Relaxed crystal structures

CuHg2GaSe4 (I-42m), relaxed in PBEsol:
{"group": "I-42m", "cell": {"a": 5.788, "c": 11.906}, "sites": [["Cu", "2a", 0, 0, 0], ["Hg", "4d", 0, 0.5, 0.25], ["Ga", "2b", 0, 0, 0.5], ["Se", "8i", 0.2465, 0.2465, 0.1089]]}

Cu2ZnSnSe4 (I-42m), relaxed in PBEsol:
{"group": "I-42m", "cell": {"a": 5.663, "c": 11.297}, "sites": [["Cu", "4d", 0, 0.5, 0.25], ["Zn", "2a", 0, 0, 0], ["Sn", "2b", 0, 0, 0.5], ["Se", "8i", 0.2397, 0.2397, 0.1362]]}
